Relaxed surfaces of Sc2N9Hf8Sn2 (P4/mmm)

Miller indices refer to the conventional cell with roughly a = 3.2 Å, c = 28.5 Å. A slab's termination, or an adsorbate's site, needn't be the most stable one. Unless it was free, the lattice is the bulk crystal's, which may come from another functional.

A (001) slab (8 Hf, 9 N, 2 Sc and 2 Sn atoms, net moment 0.2 μB), relaxed in r2SCAN with the first 15 atoms held:
21
Lattice="3.1755 0 0 0 3.1755 0 0 0 40.6595" pbc="T T F"
Hf 0 0 12.061
N 1.588 1.588 12.158
N 0 0 14.345
Hf 1.588 1.588 14.424
Sc 0 0 16.629
N 1.588 1.588 16.629
Hf 1.588 1.588 18.834
N 0 0 18.913
N 1.588 1.588 21.099
Hf 0 0 21.197
Hf 1.588 1.588 23.411
N 0 0 23.516
N 1.588 1.588 25.651
Hf 0 0 25.758
Sn 0 0 28.792
N 1.588 1.588 7.491
Hf 0 0 7.686
N 0 0 9.812
Hf 1.588 1.588 9.859
Sc 1.588 1.588 30.97
Sn 0 0 33.184

A (001) slab (8 Hf, 9 N, 2 Sc and 2 Sn atoms, net moment 0.2 μB), relaxed in RPBE with the first 9 atoms held:
21
Lattice="3.2113 0 0 0 3.2113 0 0 0 40.9431" pbc="T T F"
Sn 0 0 6.2
Sc 1.606 1.606 8.476
Sn 0 0 10.689
Hf 0 0 13.784
N 1.606 1.606 13.86
N 0 0 16.053
Hf 1.606 1.606 16.129
Hf 0 0 18.387
N 1.606 1.606 18.459
N 0 0 20.684
Hf 1.606 1.606 20.766
Sc 0 0 22.992
N 1.606 1.606 22.982
Hf 1.606 1.606 25.202
N 0 0 25.296
N 1.606 1.606 27.514
Hf 0 0 27.591
Hf 1.606 1.606 29.832
N 0 0 29.867
Hf 0 0 32.02
N 1.606 1.606 32.232

A (001) slab with O added as an adsorbate (32 Hf, 36 N, 1 O, 8 Sc and 8 Sn atoms, net moment 1.1 μB), relaxed in RPBE with the first 36 atoms held:
85
Lattice="6.4227 0 0 0 6.4227 0 0 0 40.9431" pbc="T T F"
Sn 0 0 6.2
Sn 3.211 0 6.2
Sn 0 3.211 6.2
Sn 3.211 3.211 6.2
Sc 1.606 1.606 8.476
Sc 4.817 1.606 8.476
Sc 1.606 4.817 8.476
Sc 4.817 4.817 8.476
Sn 0 0 10.689
Sn 3.211 0 10.689
Sn 0 3.211 10.689
Sn 3.211 3.211 10.689
Hf 0 0 13.784
Hf 3.211 0 13.784
Hf 0 3.211 13.784
Hf 3.211 3.211 13.784
N 1.606 1.606 13.86
N 4.817 1.606 13.86
N 1.606 4.817 13.86
N 4.817 4.817 13.86
N 0 0 16.053
N 3.211 0 16.053
Hf 1.606 1.606 16.129
Hf 4.817 1.606 16.129
N 0 3.211 16.053
N 3.211 3.211 16.053
Hf 1.606 4.817 16.129
Hf 4.817 4.817 16.129
Hf 0 0 18.387
Hf 3.211 0 18.387
Hf 0 3.211 18.387
Hf 3.211 3.211 18.387
N 1.606 1.606 18.459
N 4.817 1.606 18.459
N 1.606 4.817 18.459
N 4.817 4.817 18.459
N 0 0 20.686
N 3.211 0 20.684
N 0 3.211 20.684
N 3.211 3.211 20.687
Hf 1.607 1.607 20.771
Hf 4.816 1.607 20.771
Hf 1.607 4.816 20.771
Hf 4.816 4.816 20.771
Sc 0 0 22.998
Sc 3.211 0 22.986
N 1.606 1.606 22.992
N 4.816 1.606 22.992
Sc 0 3.211 22.986
Sc 3.211 3.211 22.995
N 1.606 4.816 22.992
N 4.816 4.816 22.992
Hf 1.607 1.607 25.212
Hf 4.816 1.607 25.212
Hf 1.607 4.816 25.212
Hf 4.816 4.816 25.212
N 0 0 25.266
N 3.211 0 25.314
N 0 3.211 25.314
N 3.211 3.211 25.304
Hf 0 0 27.54
N 1.601 1.601 27.523
N 4.822 1.601 27.523
N 1.601 4.822 27.523
N 4.822 4.822 27.523
Hf 3.211 0 27.629
Hf 0 3.211 27.629
Hf 3.211 3.211 27.618
N 0 0 29.843
N 3.211 0 29.924
Hf 1.583 1.583 29.855
Hf 4.839 1.583 29.855
N 0 3.211 29.924
Hf 1.583 4.839 29.855
Hf 4.839 4.839 29.855
N 3.211 3.211 29.956
Hf 3.211 0 32.071
Hf 0 3.211 32.071
Hf 3.211 3.211 32.071
N 1.619 1.619 32.179
N 4.804 1.619 32.179
N 1.619 4.804 32.179
N 4.804 4.804 32.179
Hf 0 0 32.704
O 0 0 34.498

A (001) slab with O added as an adsorbate (32 Hf, 36 N, 1 O, 8 Sc and 8 Sn atoms), relaxed in RPBE with the first 48 atoms held:
85
Lattice="6.4227 0 0 0 6.4227 0 0 0 40.9431" pbc="T T F"
N 1.606 1.606 6.213
N 4.817 1.606 6.213
N 1.606 4.817 6.213
N 4.817 4.817 6.213
Hf 0 0 6.423
Hf 3.211 0 6.423
Hf 0 3.211 6.423
Hf 3.211 3.211 6.423
N 0 0 8.577
N 3.211 0 8.577
Hf 1.606 1.606 8.612
Hf 4.817 1.606 8.612
N 0 3.211 8.577
N 3.211 3.211 8.577
Hf 1.606 4.817 8.612
Hf 4.817 4.817 8.612
Hf 0 0 10.853
Hf 3.211 0 10.853
N 1.606 1.606 10.924
N 4.817 1.606 10.924
Hf 0 3.211 10.853
Hf 3.211 3.211 10.853
N 1.606 4.817 10.924
N 4.817 4.817 10.924
N 0 0 13.154
N 3.211 0 13.154
Hf 1.606 1.606 13.231
Hf 4.817 1.606 13.231
N 0 3.211 13.154
N 3.211 3.211 13.154
Hf 1.606 4.817 13.231
Hf 4.817 4.817 13.231
Sc 0 0 15.454
Sc 3.211 0 15.454
N 1.606 1.606 15.454
N 4.817 1.606 15.454
Sc 0 3.211 15.454
Sc 3.211 3.211 15.454
N 1.606 4.817 15.454
N 4.817 4.817 15.454
Hf 1.606 1.606 17.678
Hf 4.817 1.606 17.678
Hf 1.606 4.817 17.678
Hf 4.817 4.817 17.678
N 0 0 17.755
N 3.211 0 17.755
N 0 3.211 17.755
N 3.211 3.211 17.755
N 1.605 1.606 19.974
N 4.816 1.606 19.974
N 1.605 4.818 19.974
N 4.816 4.818 19.974
Hf 3.211 0.001 20.067
Hf 6.422 0.001 20.067
Hf -0.001 3.212 20.067
Hf 3.211 3.212 20.067
Hf 1.602 1.61 22.317
Hf 4.818 1.61 22.318
Hf 1.601 4.816 22.318
Hf 4.818 4.816 22.318
N 3.21 0.001 22.378
N 6.421 0.002 22.419
N 3.21 3.213 22.419
N 6.421 3.213 22.414
Hf 3.208 0.003 24.626
N 1.598 1.613 24.581
N 4.82 1.613 24.58
N 1.599 4.814 24.58
N 4.82 4.814 24.58
Hf 6.421 0.001 24.7
Hf 3.21 3.213 24.7
Hf 6.421 3.213 24.7
Sn 3.202 0.009 27.585
Sn 6.413 0.009 27.849
Sn 3.202 3.221 27.849
Sn 6.416 3.218 27.847
Sc 1.673 1.539 30.061
Sc 4.731 1.537 30.059
Sc 1.675 4.903 30.059
Sc 4.73 4.904 30.058
O 3.197 0.014 30.546
Sn 6.411 0.008 32.219
Sn 3.203 3.223 32.219
Sn 6.413 3.221 32.427
Sn 3.213 6.421 32.984

A (001) slab (32 Hf, 36 N, 8 Sc and 8 Sn atoms, net moment 1.1 μB), relaxed in RPBE with the first 48 atoms held:
84
Lattice="6.4227 0 0 0 6.4227 0 0 0 40.9431" pbc="T T F"
N 1.606 1.606 6.213
N 4.817 1.606 6.213
N 1.606 4.817 6.213
N 4.817 4.817 6.213
Hf 0 0 6.423
Hf 3.211 0 6.423
Hf 0 3.211 6.423
Hf 3.211 3.211 6.423
N 0 0 8.577
N 3.211 0 8.577
Hf 1.606 1.606 8.612
Hf 4.817 1.606 8.612
N 0 3.211 8.577
N 3.211 3.211 8.577
Hf 1.606 4.817 8.612
Hf 4.817 4.817 8.612
Hf 0 0 10.853
Hf 3.211 0 10.853
N 1.606 1.606 10.924
N 4.817 1.606 10.924
Hf 0 3.211 10.853
Hf 3.211 3.211 10.853
N 1.606 4.817 10.924
N 4.817 4.817 10.924
N 0 0 13.154
N 3.211 0 13.154
Hf 1.606 1.606 13.231
Hf 4.817 1.606 13.231
N 0 3.211 13.154
N 3.211 3.211 13.154
Hf 1.606 4.817 13.231
Hf 4.817 4.817 13.231
Sc 0 0 15.454
Sc 3.211 0 15.454
N 1.606 1.606 15.454
N 4.817 1.606 15.454
Sc 0 3.211 15.454
Sc 3.211 3.211 15.454
N 1.606 4.817 15.454
N 4.817 4.817 15.454
Hf 1.606 1.606 17.678
Hf 4.817 1.606 17.678
Hf 1.606 4.817 17.678
Hf 4.817 4.817 17.678
N 0 0 17.755
N 3.211 0 17.755
N 0 3.211 17.755
N 3.211 3.211 17.755
N 1.606 1.605 19.973
N 4.818 1.605 19.973
N 1.606 4.816 19.973
N 4.818 4.816 19.973
Hf 0.001 3.21 20.067
Hf 3.212 3.21 20.068
Hf 0.001 6.422 20.068
Hf 3.212 6.422 20.067
Hf 1.607 1.604 22.314
Hf 4.818 1.604 22.314
Hf 1.607 4.816 22.314
Hf 4.818 4.816 22.314
N 0.001 3.21 22.405
N 3.213 3.21 22.407
N 0.001 6.421 22.407
N 3.213 6.421 22.405
N 1.607 1.604 24.578
N 4.819 1.604 24.578
N 1.608 4.815 24.578
N 4.819 4.815 24.578
Hf 0.002 3.21 24.673
Hf 3.213 3.209 24.674
Hf 0.002 6.421 24.674
Hf 3.213 6.421 24.673
Sn 3.211 0 27.747
Sn 0.003 3.208 27.747
Sn 3.213 3.209 27.763
Sn 0.002 6.421 27.763
Sc 1.607 1.605 29.961
Sc 4.819 1.604 29.956
Sc 1.607 4.815 29.956
Sc 4.818 4.816 29.951
Sn 3.217 3.212 32.059
Sn 6.422 6.417 32.059
Sn 3.217 6.417 32.45
Sn 6.421 3.213 32.455
